Relaxed structures: amorphous Ge33Si15Ga12S40

A learned potential made each cell by melting and quenching, and set its density. DFT then relaxed only the atoms.

A cell of the glass (Ga10Ge26S32Si12), relaxed in r2SCAN-D3:
80
Lattice="12.4821 0 0 0 12.4821 0 0 0 12.4821" pbc="T T T"
S 10.949 4.033 0.109
Si 8.847 4.18 0.481
S 8.157 6.152 0.909
Ge 3.975 8.291 0.874
Ge 6.314 11.705 0.882
S 4.848 0.887 0.988
S 4.335 4.561 1.23
Ge 6.404 9.297 1.485
Ge 1.765 11.433 1.539
S 1.817 2.387 1.848
Ge 0.075 8.081 1.791
S 12.078 12.106 1.916
Si 3.181 0.741 2.343
S 8.747 3.337 2.442
Ge 2.181 9.192 2.408
S 8.112 12.272 2.454
Ga 2.582 4.628 2.697
Ge 11.104 9.995 2.709
Si 8.129 5.336 2.907
Ge 8.559 9.952 2.853
Ge 0.445 5.889 3.091
Ga 0.322 1.421 3.337
S 6.255 5.025 3.774
S 9.322 6.633 4.083
S 5.317 10.957 4.161
Si 6.84 12.442 4.279
S 5.987 1.818 4.531
Ga 4.075 0.56 4.581
S 3.239 3.924 4.858
Ge 5.597 6.84 4.882
Ge 1.546 9.271 4.95
Ga 11.879 10.48 4.984
Ge 1.364 6.823 5.138
Si 8.246 9.962 5.327
Si 3.552 5.872 5.7
Ge 0.725 1.332 5.794
S 10.223 9.13 5.911
S 8.177 12.029 5.881
S 8.74 3.628 6.018
Ga 6.24 8.897 6.083
S 11.386 12.445 6.132
Ge 8.875 5.835 6.217
S 12.243 3.393 6.375
Ge 3.057 0.198 6.78
Ga 0.416 5.611 7.044
S 6.869 6.599 6.953
Ge 2.414 10.188 7.082
Ge 10.273 3.315 7.713
Ge 10.705 6.394 7.828
Si 4.477 8.924 7.77
S 2.799 2.13 7.967
Si 10.902 8.796 7.977
Ge 3.931 6.461 8.078
Ge 10.415 0.863 8.291
S 5.091 12.365 8.329
S 6.285 3.19 8.459
Si 0.485 9.833 8.623
Si 4.64 1.913 8.942
Ge 1.674 6.192 9.112
S 9.194 9.368 9.102
S 12.249 1.199 9.529
Ga 4.953 10.38 9.713
Ga 9.098 11.717 9.746
S 9.784 5.871 9.852
Ga 12.454 11.574 10.245
Ge 1.252 8.304 10.298
S 0.76 4.532 10.39
Si 6.023 3.806 10.508
S 5.633 5.865 10.712
S 4.308 2.587 10.922
Ge 6.972 11.163 10.991
Si 11.484 5.501 11.126
Ge 3.164 9.631 11.31
Ga 9.947 9.106 11.396
S 7.834 3.039 11.453
S 10.546 11.352 11.575
S 1.926 11.562 11.722
Ge 11.936 7.745 11.91
S 7.607 9.083 11.88
Ge 3.624 5.915 12.093

A cell of the glass (Ga10Ge27S32Si12), relaxed in r2SCAN-D3:
81
Lattice="12.5331 0 0 0 12.5331 0 0 0 12.5331" pbc="T T T"
Ge 8.745 8.128 0.148
Ge 10.803 6.659 0.195
S 2.881 9.343 0.329
S 6.022 11.255 0.291
Si 9.93 4.428 0.633
Ge 4.889 8.023 0.811
S 1.521 4.837 0.979
Ge 1.295 0.534 1.132
S 7.879 4.697 1.085
Ga 10.954 10.333 1.711
S 3.349 0.204 2.042
Ga 7.264 8.675 2.041
Ge 0.779 2.91 2.062
Ge 11.371 7.926 2.13
S 10.044 1.259 2.208
Si 10.899 3.194 2.437
S 0.404 11.351 2.378
Ga 2.116 9.734 2.501
S 4.149 6.725 2.62
Si 2.17 5.978 2.662
Ga 6.272 10.853 2.689
S 0.947 7.767 3.118
S 4.459 3.141 3.445
S 6.831 0.653 3.71
Si 2.357 2.994 3.831
Ge 4.021 10.633 3.785
Ge 10.023 6.88 3.933
S 7.798 7.481 4.006
S 10.192 10.707 4.06
Ge 10.773 0.567 4.379
Ge 10.061 4.4 4.546
S 1.812 4.972 4.538
S 7.803 4.059 4.569
Si 5.101 1.529 4.685
S 1.711 1.294 4.969
Si 3.448 12.523 5.177
Ge 8.427 0.647 5.39
Ga 7.3 8.976 5.71
S 4.91 9.068 5.677
S 11.073 7.762 5.787
Si 11.343 9.947 5.78
S 0.882 10.197 5.869
Si 7.708 2.748 6.247
S 5.567 2.479 6.636
Ge 8.03 11.129 6.666
Ge 10.517 4.39 7.116
S 7.658 7.421 7.427
S 1.525 3.59 7.473
Ge 3.352 12.077 7.483
S 11.595 0.336 7.587
Ga 9.871 6.754 7.592
Ge 10.279 11.011 7.684
Ga 0.989 11.582 7.742
Ge 4.526 9.955 7.819
S 2.613 6.92 7.872
S 8.579 3.479 8.001
Ga 4.797 1.092 8.637
Si 6.712 10.72 8.568
Ge 12.109 3.117 8.735
Si 2.193 5.079 8.775
S 11.191 8.013 9.279
Ga 7.544 8.654 9.438
Ge 3.772 8.106 9.497
S 6.668 0.021 9.668
S 4.037 4.504 9.682
Ge 10.813 10.279 10.047
Ge 0.729 10.747 10.029
S 0.524 5.114 10.237
Si 3.844 2.477 10.33
S 1.761 1.984 10.556
Ge 7.651 6.836 10.926
Si 12.369 7.073 10.884
Ge 1.757 8.697 10.879
Ge 5.114 6.793 11.202
S 9.923 3.398 11.316
Ge 7.651 4.215 11.268
Ge 1.987 12.402 11.378
Ge 7.803 0.062 12.031
S 4.942 2.277 12.12
Ge 9.429 10.462 12.185
Ga 4.246 0.12 12.475

A cell of the glass (Ga10Ge27S33Si12), relaxed in r2SCAN-D3:
82
Lattice="12.5876 0 0 0 12.5876 0 0 0 12.5876" pbc="T T T"
Ga 11.77 3.109 0.184
Ga 0.976 10.368 0.287
S 1.488 3.483 0.464
S 5.228 11.126 0.468
Si 4.114 9.308 0.736
Ge 8.561 4.136 0.779
S 4.94 5.152 0.811
Ga 2.579 5.648 0.883
S 9.036 6.459 0.867
S 8.504 9.967 1.324
S 2.364 9.481 1.842
S 11.838 11.037 1.825
Si 6.454 10.134 1.897
S 9.03 0.624 2.023
S 5.478 8.285 2.049
S 10.664 3.577 2.095
Ge 0.322 0.452 2.658
Si 5.492 4.25 2.719
S 7.425 3.595 2.832
Si 8.672 11.344 2.941
S 1.932 5.948 3.022
S 11.36 7.82 3.058
Ge 10.657 1.503 3.317
S 3.919 2.934 3.307
Si 11.629 9.863 3.609
S 6.681 11.241 3.717
Si 3.177 4.733 4.214
S 5.129 5.767 4.328
S 8.57 6.661 4.561
S 9.943 10.824 4.573
Si 10.651 6.931 4.888
S 0.681 9.964 4.886
S 11.709 5.059 5.011
Ge 0.97 12.213 5.009
Ge 3.338 11.416 5.285
Ge 9.992 1.631 5.883
S 4.413 0.788 6.138
S 2.426 4.481 6.125
Ge 1.278 6.63 6.105
S 11.061 8.289 6.48
Si 7.967 6.614 6.615
Ge 10.914 3.775 6.747
Ge 5.93 5.37 6.689
Ge 12.013 0.392 6.839
S 3.541 7.865 6.754
Ge 7.932 1.35 7.413
S 7.751 8.584 7.354
Ge 6.027 12.299 7.429
Ge 3.083 10.057 7.46
Ge 6.33 3.213 7.78
Ge 9.595 5.432 7.924
Ge 12.582 2.471 8.073
Ge 4.251 1.97 8.168
Si 4.605 6.677 8.229
S 0.632 6.309 8.338
Si 11.244 7.08 8.264
S 11.744 11.125 8.28
Ge 5.043 10.49 8.94
Ga 6.252 8.292 9.078
Ga 1.246 10.083 9.085
Ge 2.199 3.117 9.203
Ge 9.741 10.396 9.332
S 1.895 12.303 9.66
Ga 4.194 0.068 9.82
Ge 8.545 1.412 9.829
Ga 10.88 2.231 9.805
Ge 3.329 5.308 9.842
Ge 7.185 3.446 10.17
Ge 8.948 5.08 10.208
Ge 10.758 8.313 10.312
S 11.084 4.344 10.902
Ge 0.464 8.759 11.052
Ga 5.042 3.975 11.236
S 7.155 8.223 11.176
Ga 9.509 12.096 11.241
Ge 2.189 6.952 11.413
Si 8.94 7.108 11.417
S 3.866 8.538 11.353
Si 2.226 2.139 11.5
S 11.565 1.002 11.805
S 4.337 1.737 11.791
Ga 1.212 0.032 11.919

A cell of the glass (Ga10Ge27S33Si12), relaxed in r2SCAN-D3:
82
Lattice="12.5876 0 0 0 12.5876 0 0 0 12.5876" pbc="T T T"
Si 3.236 3.662 0.182
Ga 1.318 7.309 0.233
S 4.92 12.308 0.233
Ge 0.881 3.465 0.344
Si 9.118 3.784 0.32
S 7.077 4.153 0.801
S 1.652 11.057 0.936
Ge 10.483 5.63 1.025
Si 10.201 1.939 1.306
Ge 10.381 9.602 1.469
Ge 0.266 9.082 1.567
Ge 9.06 7.47 1.683
Si 3.678 11.275 1.732
Ge 4.889 9.233 1.884
S 3.925 4.396 2.044
Ge 2.848 6.389 2.048
Ge 12.18 2.893 2.292
S 6.856 10.468 2.486
S 0.845 1.251 3.111
Ga 9.254 0.828 3.194
Ge 11.463 5.019 3.234
Si 9.957 11.111 3.305
S 7.033 1.32 3.486
S 1.009 6.1 3.546
S 3.991 12.475 3.488
Ge 4.032 7.849 3.683
Si 6.097 12.081 3.795
Ge 0.602 8.418 3.982
Ge 8.388 7.207 4.058
Ge 8.236 9.765 4.401
S 11.786 11.057 4.435
Si 12.22 0.579 4.719
Ge 5.977 6.83 4.777
Ge 2.651 9.497 4.864
S 10.449 1.663 5.026
S 4.865 4.873 5.095
Ge 9.963 5.645 5.253
Ge 11.613 7.45 5.704
S 6.536 11.079 5.657
S 1.185 0.646 6.215
Ge 1.081 4.084 6.336
Ga 2.265 8.132 6.878
S 10.375 8.913 6.899
S 6.224 7.735 6.981
S 0.576 6.5 7.128
Si 4.497 4.955 7.186
Ge 5.468 0.086 7.377
S 2.946 3.625 7.682
Ge 8.008 6.194 7.763
S 1.158 10.081 7.773
S 11.931 2.754 7.889
Si 0.066 0.691 8.031
S 6.489 4.368 7.965
S 10.876 12.1 7.98
Ga 7.009 1.978 8.097
Ge 4.211 7.132 8.115
Si 11.692 10.094 8.128
S 8.17 10.244 8.877
Ga 6.384 11.578 9.417
S 3.278 1.053 9.728
Ge 1.273 0.116 10.091
Ga 11.566 3.341 10.078
S 12.164 5.501 10.143
S 11.444 9.429 10.148
Ge 8.258 1.332 10.177
Si 9.339 9.325 10.36
S 8.783 7.27 10.539
S 6.109 2.36 10.58
S 9.23 3.508 10.71
Ga 4.045 7.272 10.659
S 1.905 8.244 10.79
Ge 6.416 4.71 11.149
S 3.879 4.913 11.098
Ga 2.268 10.578 11.056
Ge 4.772 10.764 11.083
Ge 0.016 1.689 11.501
Ga 4.17 1.696 11.703
Si 12.451 5.522 12.235
Ge 5.378 8.631 12.158
S 8.938 10.293 12.268
Ga 7.689 8.124 12.397
S 10.941 0.499 12.488

A cell of the glass (Ga10Ge27S33Si13), relaxed in r2SCAN-D3:
83
Lattice="12.6358 0 0 0 12.6358 0 0 0 12.6358" pbc="T T T"
S 6.95 5.1 0.211
S 10.399 0.771 0.393
Ga 11.999 5.95 0.36
S 4.802 8.212 0.403
Ga 12.305 2.192 0.781
S 10.863 3.992 0.876
S 1.576 5.494 1.047
S 7.413 11.398 1.036
Ga 6.223 0.768 1.286
S 10.609 7.102 1.855
S 7.821 2.262 2.046
Ge 8.951 8.777 2.012
Ge 2.55 0.22 2.184
S 4.437 3.904 2.301
S 10.579 10.387 2.549
Ga 6.667 4.206 2.558
Ge 4.196 7.934 2.62
Ge 0.887 1.893 2.841
S 2.009 10.787 2.903
S 4.687 0.465 3.03
Ge 1.956 6.976 2.959
Ge 11.78 8.361 3.543
Si 3.505 5.114 3.805
Ge 9.904 12 4.137
S 12.077 4.684 4.194
Ga 11.929 0.719 4.295
Ga 1.596 3.712 4.327
Ge 7.946 7.741 4.358
Ge 5.734 9.042 4.374
Ge 7.389 5.36 4.626
Ge 0.883 11.435 4.821
Ga 5.327 11.658 4.841
Ge 7.611 12.556 5.14
Si 10.059 8.168 5.35
Ge 5.094 5.728 5.559
S 0.955 9.312 5.782
S 2.433 0.067 5.955
Si 11.289 3.967 6.01
S 4.656 7.931 6.019
Ge 9.812 10.452 6.01
S 5.588 2.487 6.179
Ga 1.582 2.252 6.282
Ge 8.845 4.068 6.272
S 11.808 1.842 6.436
Ge 7.709 1.854 6.774
S 7.781 10.929 6.792
Ge 3.961 11.32 7.149
S 1.757 5.749 7.21
Si 10.994 7.399 7.359
Ge 4.929 4.213 7.494
Si 12.302 5.451 7.553
Si 12.376 9.384 7.571
S 11.22 11.131 7.663
Ge 2.533 3.692 8.022
S 4.132 0.501 8.625
Ge 8.678 5.038 8.607
S 9.284 7.25 8.673
S 1.321 9.653 9.048
Ge 7.847 1.43 9.443
Ga 6.271 4.8 9.466
Si 12.075 4.97 9.823
S 10.268 3.801 9.872
S 5.712 7.113 9.916
Si 5.748 0.268 9.954
S 12.539 0.372 10.114
Ge 1.537 3.799 10.305
S 9.007 11.81 10.279
S 5.882 10.757 10.451
Si 0.768 10.965 10.601
S 11.99 6.789 10.942
Ge 3.553 7.642 10.949
Si 10.826 12.205 11.389
Si 1.05 1.783 11.494
Ge 5.199 3.947 11.571
S 2.63 11.119 11.572
Ge 2.978 5.253 11.704
Si 7.582 10.727 11.697
S 11.747 10.336 11.801
Ge 5.015 1.433 11.93
S 8.43 8.732 11.925
Ga 6.606 7.256 12.014
Si 2.815 0.489 12.392
Ge 8.954 2.946 12.387

A cell of the glass (Ga10Ge27S33Si12), relaxed in r2SCAN-D3:
82
Lattice="12.5876 0 0 0 12.5876 0 0 0 12.5876" pbc="T T T"
S 7.147 0.685 0.579
Ge 1.7 2.25 0.588
Ga 3.93 3.345 0.847
Ge 10.363 6.752 0.833
S 11.066 10.605 0.781
Si 4.7 10.327 1.004
S 6.872 10.134 1.315
Ge 0.779 10.973 1.331
S 3.83 8.468 1.686
Ge 0.416 0.759 2.148
Ga 7.033 7.906 2.112
S 3.825 11.967 2.065
S 1.627 5.692 2.177
Ga 10.587 1.317 2.289
Ge 12.461 7.083 2.266
S 7.123 3.7 2.605
Ga 7.058 12.327 2.647
S 9.249 7.912 2.731
Ga 10.206 10.037 2.813
Ge 1.292 9.175 3.008
Ge 4.902 3.585 3.075
S 9.296 12.132 3.334
S 10.248 3.167 3.538
Ge 5.137 7.867 3.594
Ge 5.05 11.955 4.074
Ge 1.743 1.462 4.18
S 11.513 6.249 4.236
Ga 2.071 5.478 4.345
Si 8.302 3.404 4.376
Ge 4.49 5.603 4.369
Ge 4.276 1.692 4.593
S 11.793 9.823 4.563
S 0.865 3.533 5.071
S 7.401 1.753 5.366
Si 12.061 7.826 5.429
Ge 4.819 9.628 5.492
S 8.54 5.131 5.6
S 1.636 7.739 5.747
S 7.046 9.685 6.252
S 1.194 0.61 6.476
Ge 4.855 5.043 6.694
Ge 4.021 2.742 6.836
Si 1.696 2.679 6.922
S 10.612 2.286 7.072
Ga 8.512 1.626 7.393
S 5.22 12.262 7.413
Ga 7.245 4.987 7.454
S 11.497 7.425 7.459
Ge 11.729 0.525 7.801
Ge 4.107 7.106 7.753
Si 0.975 7.898 7.822
Ge 10.542 10.828 7.885
Si 6.732 10.867 7.989
S 1.132 10.005 8.235
S 8.492 12.072 8.454
Si 5.137 1.51 8.59
S 0.957 3.485 8.716
S 7.781 6.877 8.651
Ge 7.076 2.947 8.847
S 2.242 6.812 9.09
Si 5.837 7.335 9.401
Si 0.228 1.673 9.702
Ge 6.05 9.643 10.009
Si 0.252 9.944 10.221
S 11.043 11.1 10.215
S 10.379 4.453 10.401
Ge 4.368 0.758 10.764
S 12.254 8.018 10.874
Ge 1.937 0.854 11.147
Ge 6.968 3.632 11.235
Si 11.554 2.928 11.285
Ge 5.654 5.734 11.278
Ge 4.289 10.859 11.28
Ge 1.787 11.063 11.624
Ga 7.83 9.163 11.65
Ga 10.327 8.87 11.849
S 3.757 5.365 12.305
Si 5.64 1.994 12.396
Ge 9.172 4.313 12.387
S 0.37 3.959 12.468
S 10.035 1.998 12.562
S 7.204 7.01 12.567
